Relaxed structures from a DFT study of the fcc Ir(111) / B20 CoSi(001) junction

They can include metastable forms and reference structures, such as a clean host or a free molecule. Learned potentials proposed many of the starting structures, and made any amorphous part.

The stack (50 Co, 75 Ir and 50 Si atoms, net moment 1 μB), relaxed in r2SCAN under constraints:
175
Lattice="9.8011 0 0 0.1885 9.7974 0 0 0 34" pbc="T T F"
Ir 8.258 0.409 6.5
Ir 1.083 1.062 6.5
Ir 3.709 1.716 6.5
Ir 6.336 2.369 6.5
Ir 8.962 3.022 6.5
Ir 1.787 3.675 6.5
Ir 4.413 4.328 6.5
Ir 7.039 4.981 6.5
Ir 9.666 5.635 6.5
Ir 2.491 6.288 6.5
Ir 5.117 6.941 6.5
Ir 7.743 7.594 6.5
Ir 0.568 8.247 6.5
Ir 3.194 8.9 6.5
Ir 5.821 9.554 6.5
Ir 4.121 0.197 8.72
Ir 6.747 0.85 8.72
Ir 9.373 1.503 8.72
Ir 2.199 2.156 8.72
Ir 4.825 2.809 8.72
Ir 7.451 3.463 8.72
Ir 0.276 4.116 8.72
Ir 2.902 4.769 8.72
Ir 5.528 5.422 8.72
Ir 8.155 6.075 8.72
Ir 0.98 6.728 8.72
Ir 3.606 7.382 8.72
Ir 6.232 8.035 8.72
Ir 8.858 8.688 8.72
Ir 1.683 9.341 8.72
Ir 2.597 0.629 10.914
Ir 5.228 1.279 10.908
Ir 7.855 1.946 10.916
Ir 0.688 2.595 10.912
Ir 3.308 3.262 10.911
Ir 5.948 3.909 10.912
Ir 8.571 4.555 10.911
Ir 1.39 5.225 10.918
Ir 4.024 5.86 10.917
Ir 6.644 6.519 10.933
Ir 9.279 7.169 10.934
Ir 2.101 7.82 10.935
Ir 4.72 8.473 10.929
Ir 7.345 9.113 10.903
Ir 9.969 9.782 10.914
Ir 8.277 0.404 13.104
Ir 1.085 1.071 13.149
Ir 3.705 1.74 13.098
Ir 6.323 2.375 13.102
Ir 8.984 3.049 13.116
Ir 1.791 3.706 13.119
Ir 4.428 4.349 13.129
Ir 7.086 5.006 13.12
Ir 2.536 6.305 13.141
Ir 5.852 9.552 13.134
Ir 9.679 5.634 13.159
Ir 5.131 6.953 13.17
Ir 7.762 7.612 13.166
Ir 0.612 8.267 13.16
Ir 3.208 8.914 13.174
Ir 4.168 0.257 15.242
Ir 9.335 1.524 15.236
Ir 2.195 2.188 15.288
Ir 4.841 2.801 15.322
Ir 7.424 3.477 15.269
Ir 2.914 4.766 15.349
Ir 1.025 6.694 15.284
Ir 6.78 0.892 15.391
Ir 5.57 5.407 15.378
Ir 6.291 8.02 15.394
Ir 8.908 8.746 15.38
Ir 8.182 6.093 15.455
Ir 1.734 9.364 15.615
Ir 0.281 4.123 15.848
Ir 3.654 7.431 15.81
Si 0.406 7.658 17.327
Si 6.297 9.48 17.342
Si 8.279 3.562 17.425
Co 5.887 3.743 17.373
Si 4.269 5.569 17.359
Co 1.937 5.781 17.437
Co 7.857 7.753 17.44
Si 2.358 1.552 17.481
Co 0.066 1.87 17.49
Co 3.931 9.578 17.507
Si 6.849 5.779 17.705
Si 8.901 9.748 17.904
Si 4.805 1.844 17.968
Si 2.901 7.716 18.14
Co 7.212 1.637 18.224
Co 3.363 3.614 18.242
Si 0.994 3.882 18.17
Co 9.234 5.615 18.211
Co 5.37 7.483 18.256
Co 1.471 9.472 18.331
Co 5.364 0.157 19.515
Co 7.409 4.111 19.467
Si 5.118 4.253 19.528
Co 3.53 6.021 19.534
Co 9.419 8.031 19.52
Si 7.114 8.184 19.547
Si 3.054 0.312 19.641
Co 1.52 2.119 19.559
Si 8.986 2.271 19.573
Si 1.187 6.224 19.577
Si 6.384 2.048 20.345
Si 8.41 5.978 20.338
Si 0.453 0.09 20.409
Co 4.007 2.26 20.444
Si 2.54 4.015 20.383
Co 0.113 4.235 20.419
Si 4.549 7.924 20.368
Co 7.865 0.301 20.452
Co 6.02 6.167 20.454
Co 2.137 8.126 20.472
Co 9.722 1.877 21.725
Si 8.146 3.651 21.749
Co 5.863 3.829 21.683
Co 1.959 5.78 21.713
Co 7.885 7.746 21.693
Co 4.008 9.698 21.737
Si 2.231 1.686 21.781
Si 4.26 5.599 21.772
Si 0.369 7.566 21.774
Si 6.292 9.526 21.768
Co 7.182 1.727 22.625
Si 4.817 1.938 22.576
Co 3.31 3.668 22.638
Si 0.921 3.895 22.571
Co 9.215 5.634 22.626
Si 6.846 5.853 22.574
Co 5.345 7.591 22.636
Si 2.961 7.809 22.588
Co 1.454 9.552 22.641
Si 8.875 9.779 22.588
Co 5.355 0.157 23.92
Co 1.472 2.116 23.92
Co 7.391 4.076 23.92
Co 3.508 6.035 23.92
Co 9.426 7.995 23.92
Si 3.053 0.34 23.966
Si 8.972 2.3 23.966
Si 5.089 4.259 23.966
Si 1.206 6.219 23.966
Si 7.125 8.178 23.966
Si 0.473 0.093 24.785
Co 7.893 0.316 24.836
Si 6.391 2.053 24.785
Co 4.01 2.276 24.836
Si 2.508 4.012 24.785
Co 0.127 4.235 24.836
Si 8.427 5.972 24.785
Co 6.046 6.195 24.836
Si 4.544 7.931 24.785
Co 2.163 8.154 24.836
Co 9.721 1.871 26.112
Co 5.839 3.83 26.112
Co 1.956 5.789 26.112
Co 7.874 7.749 26.112
Co 3.991 9.708 26.112
Si 2.222 1.687 26.157
Si 8.14 3.647 26.157
Si 4.258 5.606 26.157
Si 0.375 7.566 26.157
Si 6.293 9.525 26.157
Co 7.184 1.711 27.027
Si 4.803 1.934 26.977
Co 3.301 3.671 27.027
Si 0.92 3.894 26.977
Co 9.219 5.63 27.027
Si 6.838 5.853 26.977
Co 5.337 7.59 27.027
Si 2.956 7.813 26.977
Co 1.454 9.549 27.027
Si 8.874 9.772 26.977

One of the parted halves (75 Ir atoms), relaxed in r2SCAN with the first 30 atoms held:
75
Lattice="9.8011 0 0 0.1885 9.7974 0 0 0 34" pbc="T T F"
Ir 8.258 0.409 6.5
Ir 1.083 1.062 6.5
Ir 3.709 1.716 6.5
Ir 6.336 2.369 6.5
Ir 8.962 3.022 6.5
Ir 1.787 3.675 6.5
Ir 4.413 4.328 6.5
Ir 7.039 4.981 6.5
Ir 9.666 5.635 6.5
Ir 2.491 6.288 6.5
Ir 5.117 6.941 6.5
Ir 7.743 7.594 6.5
Ir 0.568 8.247 6.5
Ir 3.194 8.9 6.5
Ir 5.821 9.554 6.5
Ir 4.121 0.197 8.72
Ir 6.747 0.85 8.72
Ir 9.373 1.503 8.72
Ir 2.199 2.156 8.72
Ir 4.825 2.809 8.72
Ir 7.451 3.463 8.72
Ir 0.276 4.116 8.72
Ir 2.902 4.769 8.72
Ir 5.528 5.422 8.72
Ir 8.155 6.075 8.72
Ir 0.98 6.728 8.72
Ir 3.606 7.382 8.72
Ir 6.232 8.035 8.72
Ir 8.858 8.688 8.72
Ir 1.683 9.341 8.72
Ir 2.611 0.636 10.928
Ir 5.237 1.288 10.927
Ir 7.863 1.941 10.928
Ir 0.688 2.595 10.927
Ir 3.315 3.248 10.927
Ir 5.941 3.901 10.927
Ir 8.567 4.554 10.927
Ir 1.392 5.207 10.927
Ir 4.018 5.861 10.928
Ir 6.644 6.514 10.928
Ir 9.271 7.167 10.927
Ir 2.096 7.82 10.927
Ir 4.722 8.473 10.927
Ir 7.348 9.126 10.928
Ir 9.975 9.78 10.927
Ir 8.276 0.422 13.145
Ir 1.101 1.075 13.145
Ir 3.727 1.728 13.145
Ir 6.352 2.381 13.144
Ir 8.979 3.034 13.145
Ir 1.804 3.687 13.144
Ir 4.43 4.341 13.145
Ir 7.056 4.994 13.144
Ir 9.682 5.647 13.144
Ir 2.507 6.3 13.144
Ir 5.134 6.953 13.145
Ir 7.76 7.606 13.145
Ir 0.585 8.26 13.144
Ir 3.211 8.913 13.144
Ir 5.837 9.566 13.144
Ir 4.142 0.208 15.316
Ir 6.768 0.863 15.315
Ir 9.395 1.515 15.316
Ir 2.219 2.169 15.316
Ir 4.846 2.821 15.317
Ir 7.471 3.475 15.315
Ir 0.297 4.128 15.316
Ir 2.923 4.781 15.316
Ir 5.549 5.434 15.316
Ir 8.175 6.087 15.316
Ir 1 6.741 15.316
Ir 3.626 7.394 15.316
Ir 6.252 8.048 15.316
Ir 8.879 8.7 15.316
Ir 1.704 9.353 15.315

One of the parted halves (50 Co and 50 Si atoms), relaxed in r2SCAN with the first 40 atoms held:
100
Lattice="9.8011 0 0 0.1885 9.7974 0 0 0 34" pbc="T T F"
Co 5.355 0.157 23.92
Co 1.472 2.116 23.92
Co 7.391 4.076 23.92
Co 3.508 6.035 23.92
Co 9.426 7.995 23.92
Si 3.053 0.34 23.966
Si 8.972 2.3 23.966
Si 5.089 4.259 23.966
Si 1.206 6.219 23.966
Si 7.125 8.178 23.966
Si 0.473 0.093 24.785
Co 7.893 0.316 24.836
Si 6.391 2.053 24.785
Co 4.01 2.276 24.836
Si 2.508 4.012 24.785
Co 0.127 4.235 24.836
Si 8.427 5.972 24.785
Co 6.046 6.195 24.836
Si 4.544 7.931 24.785
Co 2.163 8.154 24.836
Co 9.721 1.871 26.112
Co 5.839 3.83 26.112
Co 1.956 5.789 26.112
Co 7.874 7.749 26.112
Co 3.991 9.708 26.112
Si 2.222 1.687 26.157
Si 8.14 3.647 26.157
Si 4.258 5.606 26.157
Si 0.375 7.566 26.157
Si 6.293 9.525 26.157
Co 7.184 1.711 27.027
Si 4.803 1.934 26.977
Co 3.301 3.671 27.027
Si 0.92 3.894 26.977
Co 9.219 5.63 27.027
Si 6.838 5.853 26.977
Co 5.337 7.59 27.027
Si 2.956 7.813 26.977
Co 1.454 9.549 27.027
Si 8.874 9.772 26.977
Si 2.28 1.622 17.448
Si 8.199 3.581 17.448
Si 4.317 5.541 17.449
Si 0.433 7.5 17.449
Si 6.352 9.46 17.448
Co 9.758 1.879 17.494
Co 5.876 3.838 17.493
Co 1.993 5.798 17.493
Co 7.911 7.757 17.493
Co 4.029 9.717 17.493
Si 4.814 1.904 18.039
Si 0.932 3.864 18.039
Si 6.85 5.823 18.04
Si 2.967 7.783 18.039
Si 8.885 9.742 18.039
Co 7.176 1.666 18.282
Co 3.294 3.626 18.281
Co 9.212 5.585 18.282
Co 5.33 7.545 18.281
Co 1.447 9.505 18.281
Co 5.369 0.159 19.568
Si 3.054 0.334 19.58
Co 1.486 2.119 19.568
Si 8.972 2.293 19.58
Co 7.404 4.078 19.568
Si 5.089 4.252 19.58
Co 3.521 6.038 19.568
Si 1.206 6.212 19.58
Co 9.44 7.997 19.568
Si 7.125 8.172 19.58
Si 0.463 0.098 20.384
Co 7.883 0.305 20.45
Si 6.381 2.057 20.384
Co 4 2.265 20.449
Si 2.499 4.017 20.384
Co 0.117 4.224 20.45
Si 8.417 5.976 20.384
Co 6.036 6.183 20.449
Si 4.534 7.935 20.384
Co 2.153 8.143 20.449
Co 9.718 1.872 21.737
Co 5.835 3.832 21.736
Co 1.952 5.791 21.737
Co 7.871 7.75 21.737
Co 3.988 9.71 21.736
Si 2.22 1.685 21.776
Si 8.139 3.645 21.776
Si 4.256 5.604 21.776
Si 0.373 7.564 21.776
Si 6.292 9.523 21.777
Co 7.178 1.713 22.638
Si 4.798 1.936 22.587
Co 3.295 3.672 22.638
Si 0.916 3.896 22.588
Co 9.214 5.632 22.638
Si 6.834 5.855 22.587
Co 5.331 7.591 22.638
Si 2.951 7.815 22.587
Co 1.448 9.551 22.638
Si 8.87 9.774 22.588

One of the parted halves (50 Co and 50 Si atoms, net moment 1.4 μB), relaxed in r2SCAN with the first 40 atoms held:
100
Lattice="9.8011 0 0 0.1885 9.7974 0 0 0 34" pbc="T T F"
Co 5.355 0.157 23.92
Co 1.472 2.116 23.92
Co 7.391 4.076 23.92
Co 3.508 6.035 23.92
Co 9.426 7.995 23.92
Si 3.053 0.34 23.966
Si 8.972 2.3 23.966
Si 5.089 4.259 23.966
Si 1.206 6.219 23.966
Si 7.125 8.178 23.966
Si 0.473 0.093 24.785
Co 7.893 0.316 24.836
Si 6.391 2.053 24.785
Co 4.01 2.276 24.836
Si 2.508 4.012 24.785
Co 0.127 4.235 24.836
Si 8.427 5.972 24.785
Co 6.046 6.195 24.836
Si 4.544 7.931 24.785
Co 2.163 8.154 24.836
Co 9.721 1.871 26.112
Co 5.839 3.83 26.112
Co 1.956 5.789 26.112
Co 7.874 7.749 26.112
Co 3.991 9.708 26.112
Si 2.222 1.687 26.157
Si 8.14 3.647 26.157
Si 4.258 5.606 26.157
Si 0.375 7.566 26.157
Si 6.293 9.525 26.157
Co 7.184 1.711 27.027
Si 4.803 1.934 26.977
Co 3.301 3.671 27.027
Si 0.92 3.894 26.977
Co 9.219 5.63 27.027
Si 6.838 5.853 26.977
Co 5.337 7.59 27.027
Si 2.956 7.813 26.977
Co 1.454 9.549 27.027
Si 8.874 9.772 26.977
Si 2.264 1.628 17.382
Co 9.764 1.852 17.422
Si 8.19 3.589 17.386
Co 5.875 3.822 17.42
Si 4.298 5.546 17.383
Co 1.996 5.776 17.428
Si 0.414 7.499 17.388
Co 7.916 7.734 17.433
Si 6.335 9.467 17.387
Co 4.032 9.696 17.438
Si 4.818 1.875 17.98
Si 0.925 3.833 17.968
Si 6.852 5.796 17.978
Si 2.974 7.755 17.976
Si 8.894 9.713 17.971
Co 7.195 1.664 18.259
Co 3.313 3.62 18.267
Co 9.237 5.582 18.282
Co 5.356 7.548 18.276
Co 1.478 9.508 18.28
Co 5.373 0.169 19.549
Co 1.48 2.141 19.549
Si 8.968 2.299 19.544
Co 7.408 4.089 19.544
Co 3.527 6.048 19.546
Co 9.447 8.006 19.547
Si 3.062 0.34 19.56
Si 5.092 4.259 19.553
Si 1.212 6.22 19.558
Si 7.131 8.181 19.557
Si 0.464 0.097 20.368
Co 7.876 0.305 20.437
Si 6.389 2.064 20.362
Co 3.993 2.267 20.436
Si 2.509 4.026 20.366
Co 0.109 4.208 20.445
Si 8.424 5.98 20.367
Co 6.027 6.184 20.437
Si 4.541 7.941 20.368
Co 2.145 8.143 20.443
Co 9.73 1.873 21.704
Co 5.838 3.828 21.719
Co 1.96 5.788 21.722
Co 7.875 7.745 21.719
Co 3.992 9.705 21.721
Si 2.23 1.685 21.772
Si 8.135 3.645 21.769
Si 4.26 5.603 21.769
Si 0.376 7.561 21.775
Si 6.296 9.523 21.772
Co 7.188 1.717 22.631
Si 4.808 1.934 22.575
Co 3.304 3.671 22.634
Si 0.929 3.894 22.578
Co 9.222 5.626 22.631
Si 6.842 5.851 22.574
Co 5.343 7.588 22.634
Si 2.96 7.814 22.577
Co 1.457 9.555 22.631
Si 8.876 9.773 22.578
